Relaxed structures from a DFT study of interstitial Zn at the Ga core of the 90° Shockley partial in GaAs (F-43m)

They can include metastable forms and reference structures, such as a clean host or a free molecule. Learned potentials proposed many of the starting structures, and made any amorphous part.

The defect in the dipole's cell (As288Ga288Zn, charge +2), relaxed in r2SCAN:
577
Lattice="19.6274 -19.6999 0.0151 21.968 19.6999 -0.0305 0 0 16.0337" pbc="T T T"
As 20.424 -16.825 0.011
Ga 22.71 -15.99 0.014
As 15.68 -13.534 0.01
As 22.618 -13.537 0.009
Ga 17.999 -12.71 0.011
Ga 24.895 -12.672 0.006
As 10.982 -10.26 0.021
As 17.969 -10.25 0.006
Ga 20.288 -9.435 0.005
As 20.325 -6.976 0.002
As 27.203 -6.997 -0.003
Ga 8.587 -6.152 0.016
Ga 22.643 -6.154 0
Ga 29.505 -6.205 0.017
As 8.489 -3.69 0.019
As 22.767 -3.695 -0.004
As 29.562 -3.749 0.01
Ga 3.799 -2.87 0.016
As 18.545 -0.425 -0.007
Ga 1.086 0.417 0.022
As 35.445 2.823 0.002
As 21.156 2.872 -0.009
As 14.428 3.067 -0.009
Ga 23.488 3.707 -0.01
Ga 37.755 3.709 -0.013
Ga 16.717 3.795 -0.002
As 30.605 6.1 0.029
As 16.737 6.217 0.003
As 23.59 6.161 -0.005
Ga 19.034 7.009 -0.005
Ga 25.92 6.971 0
Ga 32.941 6.95 -0.001
As 12.137 9.416 -0.01
As 19.035 9.449 0
As 25.949 9.431 -0.003
Ga 14.435 10.209 0.027
Ga 28.273 10.247 0.01
Ga 21.332 10.27 -0.008
As 21.283 12.722 -0.011
As 28.239 12.712 -0.006
Ga 16.689 13.463 -0.011
Ga 23.584 13.541 -0.013
As 23.467 15.996 -0.023
Ga 18.846 16.797 -0.022
As 3.429 -0.419 0.084
Ga 7.771 0.456 0.058
Ga 14.062 0.676 0.148
Ga 30.591 3.614 0.083
As 14.405 12.644 0.067
Ga 31.872 -3.021 0.213
As 32.428 -0.631 0.722
Ga 11.316 0.579 1.577
As 34.721 -0.62 1.739
As 12.241 -3.61 1.878
As 28.793 -0.48 1.946
Ga 24.337 0.423 1.928
As 10.968 2.973 1.934
As 16.979 -16.818 2.011
Ga 19.281 -15.983 2.017
As 19.168 -13.532 2.013
As 26.041 -13.497 1.995
Ga 14.472 -12.75 2.016
Ga 21.47 -12.712 2.012
As 14.468 -10.267 2.009
As 21.438 -10.259 2.007
As 28.308 -10.257 1.991
Ga 30.616 -9.505 2.004
Ga 9.816 -9.409 2.03
Ga 16.801 -9.438 2.013
Ga 23.739 -9.432 2.008
As 30.606 -7.082 2.007
As 16.843 -6.967 2.015
As 23.769 -6.982 2.003
As 9.822 -6.916 2.018
Ga 19.181 -6.156 2.008
Ga 26.075 -6.18 1.999
Ga 12.175 -6.098 1.951
As 5.016 -3.676 2.026
As 19.31 -3.695 2.011
As 26.168 -3.724 1.994
Ga 35.104 -3.038 2.006
Ga 21.65 -2.861 1.997
Ga 28.471 -2.937 2.01
Ga 14.67 -2.83 1.964
As 15.143 -0.391 2.028
As 21.981 -0.414 1.979
Ga 17.474 0.429 1.996
Ga 39.263 0.43 1.971
As 4.229 2.874 2.002
As 17.736 2.879 2.005
As 24.646 2.869 1.984
Ga 34.156 3.569 2.007
Ga 20.046 3.704 2.001
Ga 27.018 3.665 1.995
Ga 6.472 3.771 1.983
Ga 13.251 3.817 1.979
As 27.093 6.134 1.998
As 34.103 6.07 1.994
As 13.275 6.234 2.005
As 20.139 6.157 2.001
Ga 29.44 6.934 2.04
Ga 8.697 7.016 1.958
Ga 15.585 6.988 2.01
Ga 22.449 6.988 2.001
As 15.584 9.42 2.026
As 22.477 9.445 1.999
As 29.462 9.422 2.014
Ga 17.876 10.241 2.007
Ga 24.791 10.267 2
As 17.832 12.686 2.005
As 24.759 12.728 1.995
Ga 20.117 13.521 1.995
Ga 27.075 13.56 2.001
As 20.001 15.974 1.982
Ga 22.279 16.813 1.98
As 21.948 19.27 1.986
Ga 32.891 -6.304 2.114
Ga 7.332 -2.806 2.062
Ga 4.617 0.426 2.074
As 31.711 2.767 2.136
As 32.854 -3.875 2.238
As 7.008 -0.346 2.214
Ga 31.036 0.393 2.452
As 11.797 -0.429 3.741
Ga 11.154 -2.829 3.932
As 38.069 -0.433 3.913
Ga 27.649 0.401 3.9
Ga 35.687 0.412 3.877
As 20.435 -16.824 4.018
Ga 22.721 -15.99 4.026
As 15.676 -13.545 4.015
As 22.615 -13.543 4.016
Ga 17.997 -12.719 4.015
Ga 24.902 -12.715 4.016
As 10.983 -10.271 4.027
As 17.971 -10.259 4.012
As 24.864 -10.274 4.01
Ga 27.159 -9.48 4.001
Ga 13.306 -9.403 4.007
Ga 20.29 -9.442 4.011
As 20.329 -6.984 4.007
As 27.159 -7.049 4.005
As 13.326 -6.913 3.99
Ga 29.468 -6.336 4.011
Ga 22.642 -6.157 4.005
Ga 15.679 -6.113 4.011
Ga 8.664 -6.027 4.029
As 29.46 -3.923 3.999
As 36.235 -3.771 4.03
As 22.762 -3.702 3.999
As 15.776 -3.638 4.017
As 8.676 -3.512 4.034
Ga 3.776 -2.883 4.02
Ga 25.079 -2.883 3.996
Ga 18.164 -2.849 4.006
As 3.429 -0.428 4.023
As 18.499 -0.403 4.042
As 25.351 -0.43 3.969
Ga 1.111 0.422 3.995
Ga 20.865 0.423 4.002
As 28.155 2.823 4.022
As 14.304 2.892 3.974
As 21.166 2.871 4
As 35.416 2.855 3.995
As 7.569 3 3.999
Ga 16.609 3.699 4.005
Ga 23.5 3.701 3.992
Ga 37.752 3.697 3.978
Ga 9.837 3.831 3.982
As 16.691 6.147 4.012
As 9.849 6.249 3.954
As 23.603 6.162 3.998
Ga 32.942 6.936 4.008
Ga 12.143 7.024 4.008
Ga 18.995 6.967 4.004
Ga 25.933 6.982 4
As 12.133 9.446 4.01
As 19.016 9.415 4.005
As 25.971 9.452 4
Ga 14.443 10.197 4.038
Ga 21.314 10.25 4.003
Ga 28.301 10.289 4.01
As 21.271 12.704 3.998
As 28.3 12.775 3.999
Ga 16.689 13.481 4.017
Ga 23.571 13.528 3.996
As 23.45 15.982 3.986
Ga 18.848 16.816 3.979
Ga 14.085 0.441 4.055
Ga 30.574 3.605 4.131
As 30.599 6.091 4.072
As 14.423 12.623 4.078
Ga 31.669 -3.048 4.242
Ga 8.058 0.613 4.295
As 31.154 -0.644 4.769
Ga 10.286 0.601 5.358
As 28.852 -0.629 5.759
As 34.774 -0.484 5.925
Ga 39.24 0.418 5.926
As 10.951 2.916 5.921
As 16.957 -16.826 6.016
Ga 19.267 -15.996 6.021
As 19.159 -13.541 6.022
As 26.042 -13.502 6.03
Ga 14.509 -12.707 6.02
Ga 21.465 -12.722 6.022
As 21.431 -10.268 6.018
As 28.31 -10.259 6.007
As 14.486 -10.239 6.008
Ga 30.612 -9.483 6.031
Ga 9.817 -9.407 6.03
Ga 16.815 -9.424 6.012
Ga 23.731 -9.445 6.013
As 30.604 -7.057 6.038
As 16.852 -6.961 6.003
As 23.756 -6.997 6.012
As 9.825 -6.913 6.03
Ga 19.187 -6.152 6.007
Ga 26.062 -6.212 6.013
Ga 12.172 -6.075 6.013
As 26.129 -3.766 6.009
As 4.991 -3.707 6.015
As 19.316 -3.695 5.999
As 12.227 -3.583 6.018
Ga 28.427 -3.033 5.984
Ga 21.654 -2.864 6.002
Ga 35.077 -2.947 6.016
Ga 7.291 -2.819 6.023
Ga 14.641 -2.791 6.048
As 21.98 -0.418 6
Ga 24.305 0.435 5.987
As 4.227 2.877 6.016
As 17.71 2.866 6.01
As 24.628 2.878 6.004
Ga 13.236 3.731 5.985
Ga 20.03 3.691 6.001
Ga 26.984 3.694 5.998
Ga 34.236 3.686 6.037
Ga 6.484 3.761 6.027
As 20.131 6.148 6.006
As 34.156 6.149 6.011
As 13.264 6.171 5.994
As 27.082 6.154 6.011
Ga 8.703 7.009 5.978
Ga 15.565 6.965 6.018
Ga 22.444 6.975 6.002
Ga 29.425 6.965 6.048
As 15.579 9.403 6.038
As 22.472 9.432 6.004
As 29.458 9.442 6.022
Ga 17.874 10.222 6.01
Ga 24.787 10.252 6.003
As 17.84 12.665 6.008
As 24.749 12.711 5.998
Ga 20.117 13.527 6
Ga 27.063 13.537 5.998
As 20.002 15.984 5.987
Ga 22.282 16.822 5.989
As 21.964 19.282 5.963
Ga 32.899 -6.293 6.091
As 6.739 -0.406 6.091
Ga 4.457 0.416 6.055
Ga 17.344 0.423 6.058
As 31.911 2.82 6.15
As 32.866 -3.861 6.171
As 14.948 -0.34 6.184
Ga 32.55 0.438 6.459
As 10.182 -0.406 7.649
Ga 10.805 -2.796 7.919
As 25.511 -0.426 7.927
Ga 27.904 0.414 7.891
Ga 35.926 0.388 7.88
Ga 9.868 3.775 7.929
As 20.427 -16.826 8.028
Ga 22.714 -15.993 8.028
As 15.68 -13.534 8.027
As 22.621 -13.538 8.027
Ga 17.999 -12.709 8.027
Ga 24.902 -12.678 8.021
As 10.982 -10.257 8.038
As 17.968 -10.248 8.021
As 24.878 -10.238 8.019
Ga 13.314 -9.425 8.016
Ga 20.287 -9.434 8.02
Ga 27.184 -9.448 8.015
As 20.324 -6.975 8.017
As 27.203 -7.001 8.02
As 13.356 -6.95 7.994
Ga 22.642 -6.153 8.015
Ga 29.505 -6.205 8.034
Ga 8.59 -6.132 8.034
Ga 15.703 -6.144 8.013
As 36.226 -3.798 8.003
As 8.495 -3.673 8.033
As 15.832 -3.685 8.004
As 22.766 -3.694 8.009
As 29.562 -3.749 8.027
Ga 3.8 -2.873 8.03
Ga 18.195 -2.869 8.009
Ga 25.087 -2.868 8.005
As 18.544 -0.426 8.002
As 38.22 -0.44 7.963
Ga 1.088 0.416 8.034
Ga 20.866 0.423 7.991
As 35.445 2.823 8.019
As 7.629 2.879 8.001
As 21.154 2.87 8.007
As 28.192 2.852 7.979
As 14.374 3 8.007
Ga 23.486 3.707 8.006
Ga 37.755 3.709 8.004
Ga 16.659 3.757 8.013
As 30.605 6.1 8.046
As 9.847 6.202 7.97
As 16.72 6.188 8.02
As 23.59 6.16 8.011
Ga 12.142 6.987 7.994
Ga 19.016 6.994 8.012
Ga 25.919 6.972 8.016
Ga 32.941 6.952 8.016
As 12.136 9.413 8.004
As 19.028 9.437 8.017
As 25.95 9.432 8.013
Ga 14.433 10.207 8.041
Ga 21.325 10.263 8.009
Ga 28.274 10.251 8.026
As 21.28 12.716 8.005
As 28.243 12.717 8.01
Ga 16.688 13.462 8.005
Ga 23.581 13.538 8.003
As 23.466 15.993 7.994
Ga 18.846 16.796 7.995
As 3.429 -0.422 8.085
Ga 7.896 0.404 8.066
Ga 30.591 3.615 8.1
As 14.404 12.643 8.084
Ga 31.871 -3.021 8.231
Ga 13.909 0.619 8.265
As 32.428 -0.631 8.739
Ga 11.663 0.59 9.292
As 34.72 -0.62 9.756
As 12.24 -3.574 9.87
Ga 24.345 0.424 9.938
As 11.001 2.91 9.894
As 16.979 -16.818 10.027
Ga 19.28 -15.983 10.031
As 19.167 -13.532 10.028
As 26.047 -13.507 10.012
Ga 14.471 -12.749 10.033
Ga 21.47 -12.711 10.026
As 14.468 -10.266 10.026
As 21.437 -10.258 10.022
As 28.313 -10.278 10.016
Ga 30.615 -9.508 10.017
Ga 9.818 -9.399 10.046
Ga 16.801 -9.437 10.028
Ga 23.738 -9.432 10.023
As 30.605 -7.084 10.024
As 16.843 -6.968 10.029
As 23.768 -6.981 10.019
As 9.828 -6.904 10.032
Ga 19.18 -6.156 10.023
Ga 26.074 -6.179 10.017
Ga 12.176 -6.063 9.962
As 5.013 -3.681 10.043
As 19.312 -3.696 10.022
As 26.167 -3.723 10.011
Ga 35.104 -3.039 10.022
Ga 21.651 -2.86 10.011
Ga 28.47 -2.937 10.027
Ga 14.687 -2.814 9.989
As 28.79 -0.48 9.961
As 21.993 -0.414 9.983
Ga 17.52 0.418 10.031
Ga 39.262 0.429 9.986
As 4.231 2.871 10.019
As 17.734 2.872 10.013
As 24.649 2.871 9.998
Ga 34.156 3.569 10.024
Ga 20.04 3.703 10.014
Ga 27.02 3.667 10.01
Ga 6.478 3.758 9.966
Ga 13.233 3.833 9.981
As 27.095 6.136 10.014
As 34.103 6.07 10.011
As 13.281 6.244 10.014
As 20.139 6.156 10.015
Ga 8.711 6.988 9.979
Ga 15.588 6.992 10.023
Ga 22.448 6.987 10.016
As 15.586 9.423 10.04
As 22.476 9.443 10.015
As 29.465 9.426 10.03
Ga 17.877 10.242 10.022
Ga 24.79 10.266 10.016
As 17.832 12.687 10.021
As 24.758 12.726 10.011
Ga 20.117 13.522 10.011
Ga 27.074 13.557 10.016
As 20.001 15.974 9.999
Ga 22.278 16.813 9.996
As 21.947 19.269 9.998
Ga 32.89 -6.305 10.13
Ga 7.332 -2.82 10.077
As 15.226 -0.402 10.05
Ga 4.605 0.422 10.072
Ga 29.442 6.938 10.056
As 6.985 -0.364 10.184
As 31.711 2.767 10.152
As 32.853 -3.876 10.255
Ga 31.034 0.393 10.468
As 11.79 -0.382 11.643
Ga 11.179 -2.778 11.931
As 38.07 -0.433 11.929
Ga 27.649 0.402 11.917
Ga 35.687 0.412 11.894
Ga 9.857 3.753 11.884
As 20.432 -16.824 12.034
Ga 22.718 -15.988 12.036
As 15.676 -13.545 12.031
As 22.613 -13.541 12.031
Ga 17.997 -12.719 12.031
Ga 24.899 -12.715 12.023
As 10.983 -10.268 12.042
As 17.971 -10.26 12.028
As 24.864 -10.274 12.024
Ga 27.16 -9.484 12.016
Ga 13.305 -9.397 12.022
Ga 20.288 -9.441 12.026
As 27.159 -7.052 12.021
As 20.328 -6.984 12.023
As 13.327 -6.904 11.999
Ga 29.467 -6.338 12.027
Ga 22.641 -6.155 12.021
Ga 15.685 -6.12 12.031
Ga 8.669 -6.021 12.043
As 29.459 -3.924 12.015
As 36.234 -3.771 12.046
As 22.762 -3.7 12.015
As 15.789 -3.65 12.032
As 8.692 -3.503 12.046
Ga 3.773 -2.886 12.034
Ga 18.177 -2.854 12.025
Ga 25.078 -2.879 12.012
As 3.42 -0.43 12.028
As 25.351 -0.426 11.985
Ga 1.104 0.421 12.009
Ga 14.098 0.419 12.032
Ga 20.912 0.424 12.019
As 28.155 2.824 12.038
As 14.31 2.887 11.968
As 21.175 2.875 12.011
As 35.415 2.854 12.011
As 7.56 3.011 12.02
Ga 16.613 3.699 12.01
Ga 23.506 3.705 12.006
Ga 37.752 3.697 11.994
As 16.697 6.148 12.024
As 9.867 6.191 11.983
As 23.607 6.165 12.013
Ga 32.943 6.937 12.024
Ga 12.146 7.024 12.011
Ga 18.999 6.968 12.018
Ga 25.936 6.985 12.016
As 12.129 9.445 12.025
As 19.018 9.417 12.021
As 25.974 9.455 12.016
Ga 21.316 10.251 12.019
Ga 28.304 10.292 12.025
As 21.271 12.704 12.015
As 28.304 12.779 12.015
Ga 16.688 13.48 12.033
Ga 23.571 13.527 12.011
As 23.448 15.981 12.003
Ga 18.848 16.816 11.995
As 18.571 -0.413 12.052
Ga 30.574 3.607 12.147
As 30.6 6.093 12.088
Ga 14.442 10.195 12.051
As 14.422 12.621 12.093
Ga 31.668 -3.048 12.258
Ga 7.882 0.615 12.272
As 31.153 -0.644 12.785
Ga 10.162 0.562 13.17
As 28.852 -0.628 13.776
As 34.775 -0.485 13.942
Ga 39.24 0.418 13.944
As 16.956 -16.827 14.032
Ga 19.265 -15.995 14.037
As 19.157 -13.541 14.038
As 26.037 -13.49 14.045
Ga 14.509 -12.707 14.035
Ga 21.462 -12.721 14.038
As 21.429 -10.267 14.034
As 28.313 -10.27 14.019
As 14.486 -10.239 14.022
Ga 30.611 -9.486 14.047
Ga 9.82 -9.407 14.046
Ga 16.816 -9.427 14.031
Ga 23.729 -9.444 14.027
As 16.855 -6.966 14.023
As 23.755 -6.996 14.027
As 9.829 -6.911 14.044
Ga 19.19 -6.155 14.027
Ga 26.06 -6.209 14.026
Ga 12.177 -6.073 14.024
As 26.128 -3.763 14.024
As 4.988 -3.71 14.032
As 19.321 -3.698 14.02
As 12.239 -3.573 14.02
Ga 28.426 -3.032 14
Ga 21.659 -2.864 14.022
Ga 35.077 -2.948 14.033
Ga 7.296 -2.845 14.028
As 21.995 -0.418 14.029
Ga 17.427 0.434 14.044
Ga 24.315 0.436 14.011
As 4.22 2.88 14.031
As 10.996 2.938 13.966
As 17.728 2.88 14.018
As 24.63 2.88 14.021
Ga 20.046 3.699 14.012
Ga 26.986 3.695 14.015
Ga 6.469 3.781 14.044
Ga 13.311 3.794 13.977
As 34.156 6.148 14.027
As 13.279 6.216 14.009
As 20.139 6.154 14.021
As 27.083 6.156 14.028
Ga 8.706 6.994 13.986
Ga 15.589 6.985 14.029
Ga 22.451 6.979 14.017
As 22.475 9.435 14.021
As 29.459 9.444 14.038
Ga 17.881 10.23 14.025
Ga 24.789 10.253 14.019
As 17.842 12.671 14.025
As 24.749 12.712 14.014
Ga 20.119 13.53 14.017
Ga 27.063 13.533 14.012
As 20.003 15.986 14.004
Ga 22.282 16.824 14.005
As 21.966 19.283 13.982
As 30.604 -7.058 14.054
Ga 32.899 -6.294 14.108
Ga 14.664 -2.803 14.06
As 6.694 -0.427 14.115
As 15.051 -0.351 14.131
Ga 4.416 0.418 14.069
Ga 34.236 3.686 14.053
Ga 29.426 6.966 14.064
As 15.585 9.417 14.053
As 32.866 -3.862 14.188
As 31.91 2.819 14.166
Ga 32.55 0.438 14.475
Zn 11.926 0.904 15.108
As 10.039 -0.517 15.734
Ga 27.905 0.414 15.911
Ga 35.926 0.388 15.897
As 24.877 -10.234 16.034
Ga 13.315 -9.43 16.031
Ga 27.182 -9.443 16.022
As 13.357 -6.954 16.007
Ga 15.705 -6.15 16.031
As 36.226 -3.797 16.02
As 15.836 -3.688 16.025
Ga 10.831 -2.9 15.96
Ga 18.201 -2.87 16.028
Ga 25.088 -2.867 16.023
As 25.513 -0.426 15.951
As 38.221 -0.44 15.981
Ga 20.871 0.425 16.016
As 7.614 2.914 16.022
As 28.191 2.852 15.997
Ga 9.857 3.793 15.975
As 9.848 6.215 15.99
Ga 12.148 6.992 16.019
